Relaxed surfaces of Sc3MgCu8 (P3m1)

Miller indices refer to the conventional cell with roughly a = 5.1 Å, c = 8.1 Å. A slab's termination, or an adsorbate's site, needn't be the most stable one. Unless it was free, the lattice is the bulk crystal's, which may come from another functional.

A (0001) slab with OH added as an adsorbate (48 Cu, 1 H, 6 Mg, 1 O and 18 Sc atoms), relaxed in r2SCAN with the first 36 atoms held:
74
Lattice="0 8.6364 0 -7.4793 4.3182 0 0 0 29.4912" pbc="T T F"
Cu -3.767 2.175 6.314
Cu -1.219 2.175 6.314
Cu -4.986 4.286 6.314
Cu 0 4.286 6.314
Cu -6.261 6.493 6.314
Cu -3.712 6.493 6.314
Cu -1.274 6.493 6.314
Cu -2.493 8.604 6.314
Cu -6.205 10.812 6.314
Sc 0 0 7.631
Sc -2.493 4.318 7.631
Sc -4.986 8.636 7.631
Cu -2.493 1.439 8.232
Cu -4.986 5.758 8.232
Cu 0 5.758 8.232
Sc -4.986 2.879 8.826
Sc 0 2.879 8.826
Sc -2.493 7.197 8.826
Cu -1.239 0.715 10.242
Cu -2.493 2.888 10.242
Cu -6.24 5.033 10.242
Cu -3.732 5.033 10.242
Cu -1.254 5.033 10.242
Cu -4.986 7.206 10.242
Cu 0 7.206 10.242
Cu -6.225 9.352 10.242
Cu -3.747 9.352 10.242
Mg -4.986 2.879 11.826
Mg 0 2.879 11.826
Mg -2.493 7.197 11.826
Cu -2.493 1.439 12.26
Cu -4.986 5.758 12.26
Cu 0 5.758 12.26
Sc 0 0 12.69
Sc -2.493 4.318 12.69
Sc -4.986 8.636 12.69
Cu -3.748 2.163 14.301
Cu -1.233 2.173 14.297
Cu -4.979 4.301 14.296
Cu -0.004 4.305 14.302
Cu -6.246 6.486 14.298
Cu -3.721 6.483 14.296
Cu -1.254 6.486 14.3
Cu -2.485 8.622 14.298
Cu -6.215 10.797 14.3
Sc -7.444 4.341 15.797
Sc -2.515 4.339 15.842
Sc -4.988 8.588 15.797
Cu -2.477 1.442 16.3
Cu -4.992 5.764 16.309
Cu -7.475 10.07 16.305
Sc -0.014 2.878 16.898
Sc -2.447 7.241 16.864
Sc -5.001 11.461 16.852
Cu -2.496 2.894 18.343
Cu -3.742 5.033 18.327
Cu -1.269 5.057 18.345
Cu -3.752 9.34 18.294
Cu -7.478 11.526 18.341
Cu -1.226 0.732 18.371
Cu -6.232 5.034 18.364
Cu -4.998 7.203 18.376
Cu -6.229 9.346 18.352
Mg -5.001 2.918 19.861
Mg -7.466 7.192 19.917
Mg -2.508 7.202 19.892
Cu -2.576 10.081 20.331
Cu -4.843 5.721 20.41
Cu -7.476 10.069 20.377
Sc -0.024 0.017 20.733
Sc -2.494 4.33 20.682
Sc -4.94 8.728 20.669
O -6.789 6.095 21.562
H -6.882 6.397 22.471

A (0001) slab with OH added as an adsorbate (48 Cu, 1 H, 6 Mg, 1 O and 18 Sc atoms), relaxed in r2SCAN with the first 36 atoms held:
74
Lattice="0 8.6364 0 -7.4793 4.3182 0 0 0 29.4912" pbc="T T F"
Cu -3.767 2.175 6.314
Cu -1.219 2.175 6.314
Cu -4.986 4.286 6.314
Cu 0 4.286 6.314
Cu -6.261 6.493 6.314
Cu -3.712 6.493 6.314
Cu -1.274 6.493 6.314
Cu -2.493 8.604 6.314
Cu -6.205 10.812 6.314
Sc 0 0 7.631
Sc -2.493 4.318 7.631
Sc -4.986 8.636 7.631
Cu -2.493 1.439 8.232
Cu -4.986 5.758 8.232
Cu 0 5.758 8.232
Sc -4.986 2.879 8.826
Sc 0 2.879 8.826
Sc -2.493 7.197 8.826
Cu -1.239 0.715 10.242
Cu -2.493 2.888 10.242
Cu -6.24 5.033 10.242
Cu -3.732 5.033 10.242
Cu -1.254 5.033 10.242
Cu -4.986 7.206 10.242
Cu 0 7.206 10.242
Cu -6.225 9.352 10.242
Cu -3.747 9.352 10.242
Mg -4.986 2.879 11.826
Mg 0 2.879 11.826
Mg -2.493 7.197 11.826
Cu -2.493 1.439 12.26
Cu -4.986 5.758 12.26
Cu 0 5.758 12.26
Sc 0 0 12.69
Sc -2.493 4.318 12.69
Sc -4.986 8.636 12.69
Cu -1.236 2.174 14.304
Cu -4.986 4.301 14.289
Cu -0.003 4.309 14.307
Cu -6.249 6.494 14.288
Cu -3.724 6.494 14.288
Cu -1.257 6.492 14.304
Cu -2.49 8.627 14.307
Cu -6.222 10.798 14.304
Cu -3.75 10.798 14.304
Sc -7.469 4.343 15.8
Sc -2.503 4.343 15.8
Sc -4.986 8.609 15.83
Cu -2.484 1.444 16.321
Cu -4.986 5.758 16.281
Cu -0.01 5.762 16.321
Sc -4.986 2.886 16.82
Sc -0.046 2.889 16.9
Sc -2.447 7.207 16.9
Cu -6.216 5.041 18.339
Cu -3.756 5.041 18.339
Cu -4.986 7.217 18.294
Cu -6.24 9.33 18.344
Cu -3.732 9.33 18.344
Cu -1.205 0.712 18.366
Cu -2.524 2.887 18.37
Cu -1.288 5.03 18.366
Cu -7.449 11.524 18.37
Mg -4.986 11.38 19.747
Mg -0.081 2.897 19.963
Mg -2.412 7.215 19.963
Cu -0.036 5.714 20.373
Cu -4.986 6.008 20.37
Cu -2.457 10.032 20.373
Sc -7.246 4.307 20.708
Sc -2.726 4.307 20.708
Sc -4.986 8.61 20.688
O -4.986 3.992 21.402
H -4.986 3.643 22.305

A (10-10) slab (24 Cu, 3 Mg and 9 Sc atoms), relaxed in r2SCAN with the first 12 atoms held:
36
Lattice="4.9862 0 0 0 8.1012 0 0 0 26.4424" pbc="T T F"
Sc 0 4.205 11.777
Cu 2.493 5.639 11.768
Mg 0 7.223 11.777
Cu 1.231 1.597 12.488
Cu 3.755 1.597 12.488
Cu 2.493 3.597 13.217
Cu 2.493 7.657 13.217
Cu 1.239 5.639 13.941
Cu 3.747 5.639 13.941
Cu 2.493 1.597 14.674
Sc 0 3.099 14.656
Sc 0 8.087 14.656
Mg 2.493 7.293 7.448
Sc 2.493 4.136 7.542
Cu 0 5.659 7.509
Cu 1.292 1.595 8.305
Cu 3.695 1.595 8.305
Cu 0 3.598 8.863
Cu 0 7.655 8.888
Cu 1.266 5.614 9.619
Cu 3.72 5.614 9.619
Sc 2.493 8.074 10.317
Cu 0 1.59 10.394
Sc 2.493 3.092 10.352
Sc 2.493 4.18 16.088
Cu 0 5.633 16.053
Mg 2.493 7.218 16.064
Cu 1.287 1.597 16.827
Cu 3.7 1.597 16.827
Cu 0 3.6 17.544
Cu 0 7.65 17.535
Cu 1.286 5.638 18.142
Cu 3.7 5.638 18.142
Cu 0 1.566 18.93
Sc 2.493 8.051 18.899
Sc 2.493 3.191 18.952

A (10-11) slab (24 Cu, 3 Mg and 9 Sc atoms), relaxed in r2SCAN with the first 15 atoms held:
36
Lattice="4.9862 0 0 2.4931 9.1802 0 0 0 25.9865" pbc="T T F"
Cu 4.986 1.821 10.915
Cu 2.493 8.55 11.261
Mg 2.493 5.697 11.351
Sc 2.493 0.703 11.951
Cu 1.254 3.281 12.515
Cu 3.732 3.281 12.515
Cu 4.986 5.403 12.825
Cu 3.724 7.547 13.142
Cu 6.249 7.547 13.142
Sc 4.986 1.003 13.742
Sc 2.493 5.105 14.297
Cu 2.493 2.272 14.408
Cu 4.986 8.97 14.726
Cu 4.986 6.519 15.071
Mg 4.986 3.666 15.161
Cu 2.494 1.723 7.735
Mg 4.985 7.801 7.689
Sc 4.987 2.825 8.181
Cu 3.724 5.353 8.755
Cu 6.248 5.353 8.756
Cu 2.493 7.458 9.021
Cu 1.254 0.415 9.34
Cu 3.734 0.416 9.341
Sc 2.494 3.054 9.991
Sc 4.986 7.122 10.505
Cu 4.987 4.279 10.583
Sc 2.493 7.84 15.773
Cu 1.252 1.276 16.329
Cu 3.733 1.277 16.33
Cu 2.493 3.372 16.65
Cu 3.764 5.438 16.92
Cu 6.209 5.438 16.922
Sc 4.986 8.1 17.587
Sc 4.986 3.076 17.962
Cu 4.987 0.155 18.059
Cu 2.494 6.964 18.275

A (10-12) slab (32 Cu, 4 Mg and 12 Sc atoms), relaxed in r2SCAN with the first 18 atoms held:
48
Lattice="4.9862 0 0 0 11.8413 0 0 0 26.3622" pbc="T T F"
Cu 0 3.472 11.237
Sc 2.493 7.37 11.157
Cu 0 5.904 11.699
Cu 2.493 11.831 11.705
Cu 0 8.357 12.197
Sc 2.493 4.513 12.32
Cu 1.231 1.918 12.695
Cu 3.755 1.918 12.695
Sc 0 11.075 13.004
Mg 2.493 9.435 13.359
Cu 1.254 6.772 13.683
Cu 3.732 6.772 13.683
Sc 0 4.22 14.112
Cu 2.493 0.323 14.191
Cu 2.493 2.755 14.653
Cu 0 8.681 14.66
Cu 2.493 5.207 15.151
Sc 0 1.364 15.274
Mg 2.493 3.893 7.617
Cu 1.254 1.277 7.972
Cu 3.732 1.277 7.972
Sc 0 10.564 8.265
Cu 2.493 6.642 8.468
Cu 0 3.165 8.755
Cu 2.493 8.994 8.766
Cu 2.493 11.444 9.224
Sc 0 7.56 9.29
Cu 1.26 5.023 9.769
Cu 3.727 5.023 9.769
Sc 2.493 2.368 10.125
Mg 0 0.729 10.437
Cu 1.224 9.913 10.708
Cu 3.762 9.913 10.708
Cu 1.277 10.624 15.678
Cu 3.709 10.624 15.678
Sc 2.493 7.946 15.952
Mg 0 6.287 16.213
Cu 1.242 3.664 16.631
Cu 3.744 3.664 16.631
Sc 2.493 1.172 17.097
Cu 0 9.091 17.156
Cu 2.493 5.499 17.644
Cu 0 11.532 17.596
Cu 0 2.046 17.965
Sc 2.493 10.005 18.196
Cu 1.241 7.413 18.369
Cu 3.745 7.413 18.369
Sc 0 4.803 18.725

A (10-13) slab (40 Cu, 5 Mg and 15 Sc atoms), relaxed in r2SCAN with the first 19 atoms held:
60
Lattice="4.9862 0 0 2.4931 15.279 0 0 0 26.1582" pbc="T T F"
Cu 3.724 14.937 11.084
Cu 6.249 14.937 11.084
Sc 2.493 2.277 11.217
Cu 4.986 6.072 11.84
Cu 2.493 9.576 12.029
Cu 4.986 13.083 12.243
Sc 4.986 1.644 12.919
Cu 1.254 4.23 12.991
Cu 3.732 4.23 12.991
Cu 2.493 0.101 13.166
Mg 2.493 6.905 13.188
Sc 4.986 8.583 13.157
Cu 3.755 11.276 13.373
Cu 6.217 11.276 13.373
Sc 2.493 13.895 13.507
Cu 2.493 2.411 14.129
Cu 4.986 5.914 14.319
Cu 2.493 9.422 14.533
Sc 4.986 13.261 15.208
Cu 4.986 1.417 7.655
Cu 2.493 5.067 7.915
Sc 4.986 9.006 8.424
Mg 2.493 14.063 8.458
Cu 2.493 7.36 8.591
Cu 3.743 11.542 8.615
Cu 6.229 11.542 8.615
Sc 2.493 0.644 8.651
Cu 1.267 3.219 8.842
Cu 3.719 3.219 8.842
Sc 4.986 5.862 8.821
Cu 2.493 9.684 9.524
Cu 4.986 13.322 9.645
Cu 4.986 1.435 10.038
Sc 2.493 5.347 10.584
Cu 3.763 7.897 10.682
Cu 6.209 7.897 10.682
Cu 4.986 3.791 10.868
Mg 4.986 10.575 10.94
Sc 2.493 12.306 10.9
Cu 1.236 0.575 15.281
Cu 3.75 0.575 15.281
Mg 4.986 3.251 15.384
Sc 2.493 4.931 15.432
Cu 2.493 11.744 15.456
Cu 1.275 7.608 15.695
Cu 3.711 7.608 15.695
Sc 4.986 10.235 15.813
Cu 2.493 14.078 16.524
Cu 2.493 2.153 16.707
Cu 4.986 5.816 16.838
Sc 2.493 9.569 17.459
Cu 3.759 12.216 17.497
Cu 6.213 12.216 17.497
Sc 4.986 1.357 17.614
Cu 1.252 3.958 17.708
Cu 3.735 3.958 17.708
Cu 4.986 8.087 17.772
Mg 4.986 14.726 17.75
Sc 2.493 6.478 18.07
Cu 4.986 10.36 18.458

A (01-12) slab (32 Cu, 4 Mg and 12 Sc atoms), relaxed in r2SCAN with the first 18 atoms held:
48
Lattice="4.9862 0 0 0 11.8413 0 0 0 26.5395" pbc="T T F"
Mg 2.493 0.449 11.157
Cu 0 4.255 11.334
Cu 0 1.796 11.826
Cu 2.493 7.71 11.832
Cu 0 11.2 12.307
Sc 2.493 3.14 12.497
Cu 1.231 5.81 12.793
Cu 3.755 5.81 12.793
Sc 0 8.419 13.181
Sc 2.493 10.226 13.359
Cu 1.254 0.943 13.793
Cu 3.732 0.943 13.793
Mg 0 3.599 14.112
Cu 2.493 7.405 14.289
Cu 2.493 4.945 14.78
Cu 0 10.86 14.787
Cu 2.493 2.508 15.261
Sc 0 6.289 15.451
Sc 2.493 3.696 7.734
Cu 1.255 6.388 8.071
Cu 3.731 6.388 8.071
Mg 0 9.021 8.175
Cu 2.493 1.024 8.556
Cu 0 4.485 8.852
Cu 2.493 10.521 8.877
Cu 2.493 8.092 9.305
Sc 0 0.074 9.486
Cu 1.255 2.666 9.872
Cu 3.731 2.666 9.872
Sc 2.493 5.301 10.261
Sc 0 7.117 10.415
Cu 1.238 9.66 10.823
Cu 3.748 9.66 10.823
Cu 1.274 8.942 15.751
Cu 3.712 8.942 15.751
Sc 2.493 11.583 16.108
Sc 0 1.535 16.305
Cu 1.238 4.064 16.736
Cu 3.748 4.064 16.736
Mg 2.493 6.52 17.287
Cu 0 10.468 17.25
Cu 0 8.03 17.694
Cu 2.493 2.202 17.76
Cu 0 5.705 18.061
Sc 2.493 9.478 18.244
Cu 1.231 0.302 18.482
Cu 3.755 0.302 18.482
Sc 0 2.984 18.881

A (11-22) slab (40 Cu, 5 Mg and 15 Sc atoms), relaxed in r2SCAN with the first 18 atoms held:
60
Lattice="8.6364 0 0 0 9.5127 0 0 0 25.5112" pbc="T T F"
Sc 7.197 2.275 10.94
Sc 0 6.887 10.852
Cu 2.888 3.495 11.692
Cu 4.3 8.259 11.696
Sc 0 0.025 12.483
Mg 7.197 4.845 12.522
Cu 5.758 0.45 12.745
Cu 5.033 2.846 12.747
Cu 1.439 5.214 12.75
Cu 2.168 7.614 12.744
Cu 0.715 2.838 12.76
Cu 6.486 7.597 12.771
Sc 4.318 5.58 12.975
Sc 2.879 0.968 13.064
Cu 7.206 2.189 13.815
Cu 8.618 6.952 13.82
Mg 2.879 3.538 14.646
Sc 4.318 8.231 14.607
Cu 4.301 1.316 7.717
Mg 7.289 7.395 8.243
Sc 8.592 2.635 8.287
Cu 2.163 0.725 8.562
Cu 6.445 0.666 8.61
Cu 5.769 3.02 8.603
Cu 0.791 5.449 8.594
Cu 5.047 5.5 8.609
Sc 2.942 3.617 8.745
Cu 1.402 7.773 8.656
Sc 4.27 8.177 8.75
Cu 8.605 0.053 9.566
Cu 7.219 4.779 9.558
Sc 4.283 1.339 10.341
Mg 2.881 6.128 10.419
Cu 1.408 1.778 10.611
Cu 0.727 4.131 10.615
Cu 5.763 6.527 10.646
Cu 6.484 8.884 10.633
Cu 5.018 4.154 10.657
Cu 2.179 8.911 10.671
Cu 6.514 6.298 14.836
Cu 0.711 1.529 14.878
Cu 5.006 1.554 14.871
Cu 5.724 3.89 14.86
Cu 2.158 6.335 14.902
Cu 1.455 8.656 14.897
Sc 8.61 4.256 15.098
Sc 7.229 9.217 15.235
Cu 2.906 0.869 15.99
Cu 4.292 5.649 15.964
Sc 8.562 6.859 16.828
Cu 5.072 0.257 16.94
Cu 1.482 2.664 16.883
Cu 6.484 4.924 16.887
Cu 2.104 5 16.891
Cu 5.746 7.373 16.895
Cu 0.745 0.187 17.015
Mg 7.34 2.245 17.037
Sc 4.299 3.009 17.153
Sc 2.942 7.815 17.234
Cu 7.202 9.113 17.824

A (20-21) slab (40 Cu, 5 Mg and 15 Sc atoms), relaxed in r2SCAN with the first 20 atoms held:
60
Lattice="4.9862 0 0 2.4931 16.7679 0 0 0 24.8743" pbc="T T F"
Cu 4.986 14.485 10.582
Cu 2.493 3.968 10.749
Sc 2.493 9.71 10.799
Cu 3.732 12.349 10.762
Cu 6.24 12.349 10.762
Mg 4.986 5.497 11.165
Cu 2.493 1.623 11.623
Sc 2.493 14.53 12.083
Cu 1.231 7.705 12.489
Cu 3.755 7.705 12.489
Sc 4.986 10.409 12.475
Cu 4.986 16.082 12.516
Cu 2.493 5.545 12.668
Cu 1.239 3.409 12.848
Cu 3.747 3.409 12.848
Cu 2.493 11.796 12.835
Sc 4.986 0.77 12.885
Mg 4.986 13.325 13.252
Cu 2.493 9.451 13.709
Sc 4.986 5.59 14.17
Cu 4.986 2.644 7.704
Sc 4.986 15.675 8.055
Sc 2.493 11.485 8.337
Cu 4.986 0.337 8.36
Cu 3.697 8.829 8.477
Cu 6.276 8.829 8.477
Sc 2.493 1.983 8.648
Cu 4.986 6.666 8.605
Cu 1.208 4.514 8.745
Cu 3.779 4.514 8.745
Cu 4.986 12.982 8.665
Mg 2.493 14.403 9.101
Cu 4.986 10.617 9.505
Sc 2.493 6.7 9.898
Sc 4.986 2.531 10.406
Cu 3.739 16.641 10.402
Cu 6.233 16.641 10.402
Cu 4.986 8.261 10.475
Sc 2.493 1.437 14.547
Cu 2.493 7.18 14.592
Cu 3.77 15.531 14.608
Cu 6.202 15.531 14.608
Cu 2.493 13.365 14.714
Cu 4.986 2.846 14.875
Cu 3.737 11.218 14.935
Cu 6.236 11.218 14.935
Sc 4.986 8.622 14.953
Mg 2.493 4.389 15.556
Cu 4.986 0.482 15.829
Sc 4.986 13.379 16.171
Cu 1.198 6.668 16.539
Cu 3.788 6.668 16.539
Sc 2.493 9.299 16.637
Cu 2.493 14.875 16.647
Cu 4.986 4.492 16.688
Cu 1.285 2.276 16.861
Cu 3.702 2.276 16.861
Cu 4.986 10.7 16.979
Sc 4.986 16.446 17.057
Mg 2.493 12.257 17.524

A (01-13) slab (40 Cu, 5 Mg and 15 Sc atoms), relaxed in r2SCAN with the first 19 atoms held:
60
Lattice="4.9862 0 0 -2.4931 15.279 0 0 0 26.1387" pbc="T T F"
Cu 1.231 6.331 11.049
Cu 3.755 6.331 11.049
Sc 2.493 3.654 11.275
Cu 2.493 15.186 11.82
Cu 0 11.671 12.029
Cu 2.493 8.185 12.209
Mg 0 4.416 12.771
Cu 1.254 1.749 12.972
Cu 3.732 1.749 12.972
Sc 0 14.434 13.04
Cu 2.493 5.867 13.166
Sc 2.493 12.627 13.215
Cu -1.262 9.992 13.339
Cu 1.262 9.992 13.339
Sc 0 7.315 13.565
Cu 2.493 3.568 14.11
Cu 0 0.053 14.319
Cu 0 11.846 14.498
Mg 2.493 8.077 15.06
Cu 0 4.494 7.603
Cu 2.493 0.855 7.865
Mg 2.493 12.272 8.201
Sc 2.493 5.151 8.589
Sc 0 7.095 8.583
Cu -1.254 9.707 8.602
Cu 1.254 9.707 8.602
Cu 0 13.882 8.605
Cu 1.256 2.682 8.826
Cu 3.73 2.682 8.826
Sc 0 0.033 8.947
Cu 0 11.582 9.475
Cu 2.493 7.878 9.601
Cu 0 4.516 10.004
Mg 2.493 0.732 10.524
Cu -1.252 13.382 10.68
Cu 1.252 13.382 10.68
Sc 2.493 10.811 10.78
Cu 0 2.185 10.886
Sc 0 8.973 10.968
Sc 0 2.843 15.297
Cu 1.244 5.419 15.284
Cu 3.743 5.419 15.284
Cu 0 9.494 15.425
Sc 2.493 1.026 15.452
Cu -1.22 13.636 15.625
Cu 1.22 13.636 15.625
Sc 2.493 11.004 15.878
Cu 0 7.166 16.527
Cu 0 0.119 16.804
Cu 2.493 3.847 16.767
Sc 2.493 6.577 17.532
Cu -1.257 9.041 17.453
Cu 1.257 9.041 17.453
Mg 0 11.577 17.581
Cu 1.246 1.978 17.662
Cu 3.74 1.978 17.662
Sc 0 4.558 17.744
Cu 2.493 13.098 17.72
Sc 0 14.631 17.958
Cu 2.493 10.856 18.467

A (01-11) slab (48 Cu, 6 Mg and 18 Sc atoms), relaxed in r2SCAN with the first 26 atoms held:
72
Lattice="9.5127 0 0 2.6136 9.6238 0 0 0 26.3319" pbc="T T F"
Mg 10.072 2.432 11.261
Mg 11.379 7.243 11.261
Sc 5.252 1.157 11.931
Sc 6.559 5.969 11.931
Cu 8.065 0.393 11.998
Cu 9.372 5.205 11.998
Cu 2.235 4.56 12.327
Cu 3.542 9.372 12.327
Sc 7.502 3.13 12.68
Cu 4.635 3.908 12.653
Sc 8.809 7.941 12.68
Cu 5.942 8.72 12.653
Sc 2.602 1.877 13.395
Sc 3.908 6.689 13.395
Cu 9.38 1.336 13.915
Cu 10.029 3.727 13.915
Cu 10.687 6.148 13.915
Cu 11.336 8.539 13.915
Cu 6.984 0.687 14.236
Cu 8.291 5.499 14.236
Cu 4.619 0.021 14.534
Cu 5.28 2.457 14.534
Cu 5.926 4.833 14.534
Cu 6.587 7.269 14.534
Mg 3.173 4.305 15.071
Mg 4.48 9.117 15.071
Mg 8.729 5.377 7.508
Cu 6.737 3.477 8.23
Sc 3.881 4.049 8.17
Cu 7.97 8.026 8.238
Sc 5.255 8.965 8.203
Cu 9.252 2.791 8.591
Cu 10.466 7.357 8.584
Cu 2.072 2.009 8.825
Cu 3.359 6.848 8.818
Sc 5.099 1.208 8.873
Sc 6.126 6.074 8.986
Sc 9.406 0.023 9.528
Sc 10.819 4.82 9.66
Cu 7.461 1.86 10.084
Cu 8.071 4.282 10.135
Cu 8.71 6.657 10.139
Cu 9.409 9.062 10.087
Cu 5.673 3.605 10.419
Cu 6.987 8.456 10.422
Cu 2.667 0.583 10.717
Cu 3.323 2.957 10.709
Cu 3.971 5.384 10.707
Cu 4.612 7.787 10.71
Sc 7.871 3.06 15.739
Sc 9.177 7.81 15.736
Cu 1.153 2.273 15.771
Cu 2.49 7.071 15.788
Cu 3.518 1.623 16.102
Cu 4.869 6.434 16.101
Cu 5.913 0.974 16.427
Cu 7.215 5.793 16.441
Sc 8.831 0.174 16.585
Sc 10.178 5 16.605
Sc 5.148 3.567 17.21
Sc 6.556 8.756 17.206
Cu 1.769 0.786 17.606
Cu 2.451 3.232 17.605
Cu 3.202 5.564 17.647
Cu 3.856 8.02 17.649
Cu 9.557 2.608 17.95
Cu 10.889 7.344 17.95
Cu 7.269 1.9 18.164
Cu 7.769 4.294 18.207
Cu 8.469 6.797 18.203
Cu 9.241 9.104 18.159
Mg 5.74 6.197 18.737

A (11-20) slab (40 Cu, 5 Mg and 15 Sc atoms), relaxed in r2SCAN:
60
Lattice="8.1012 0 0 0 8.6364 0 0 0 27.35" pbc="T T F"
Cu 1.667 6.688 7.63
Cu 5.676 7.758 7.617
Mg 7.274 5.638 8.496
Sc 3.207 0.116 8.561
Sc 4.137 5.773 8.73
Cu 5.648 1.456 8.812
Cu 1.603 4.308 8.822
Sc 8.057 8.613 8.785
Cu 3.607 2.903 8.889
Cu 7.681 2.873 8.85
Cu 1.587 2.061 9.907
Cu 5.655 3.659 9.88
Cu 1.586 6.475 9.953
Cu 5.617 7.919 9.968
Sc 8.064 4.363 11.145
Cu 1.586 0.009 11.181
Sc 4.159 1.379 11.188
Mg 7.208 1.46 11.228
Sc 3.111 4.292 11.193
Cu 5.621 5.745 11.181
Cu 3.58 7.191 11.157
Cu 7.636 7.205 11.193
Cu 1.592 2.156 12.405
Cu 5.634 3.589 12.402
Cu 5.626 7.907 12.447
Cu 1.588 6.471 12.451
Sc 3.091 0.015 13.675
Cu 5.634 1.428 13.675
Cu 3.603 2.879 13.675
Cu 7.659 2.891 13.675
Cu 1.591 4.338 13.675
Mg 7.21 5.741 13.675
Sc 4.188 5.781 13.675
Sc 8.097 8.632 13.675
Cu 1.592 2.156 14.945
Cu 5.634 3.589 14.948
Cu 1.588 6.471 14.899
Cu 5.626 7.907 14.903
Mg 7.208 1.46 16.122
Cu 1.586 0.009 16.169
Sc 4.159 1.379 16.162
Sc 3.111 4.292 16.157
Sc 8.064 4.363 16.205
Cu 5.621 5.745 16.169
Cu 3.58 7.191 16.193
Cu 7.636 7.205 16.157
Cu 1.587 2.061 17.443
Cu 1.586 6.475 17.397
Cu 5.617 7.919 17.382
Cu 5.655 3.659 17.47
Cu 5.648 1.456 18.538
Cu 3.607 2.903 18.461
Cu 7.681 2.873 18.5
Cu 1.603 4.308 18.528
Sc 4.137 5.773 18.62
Sc 8.057 8.613 18.565
Sc 3.207 0.116 18.789
Mg 7.274 5.638 18.854
Cu 1.667 6.688 19.72
Cu 5.676 7.758 19.733
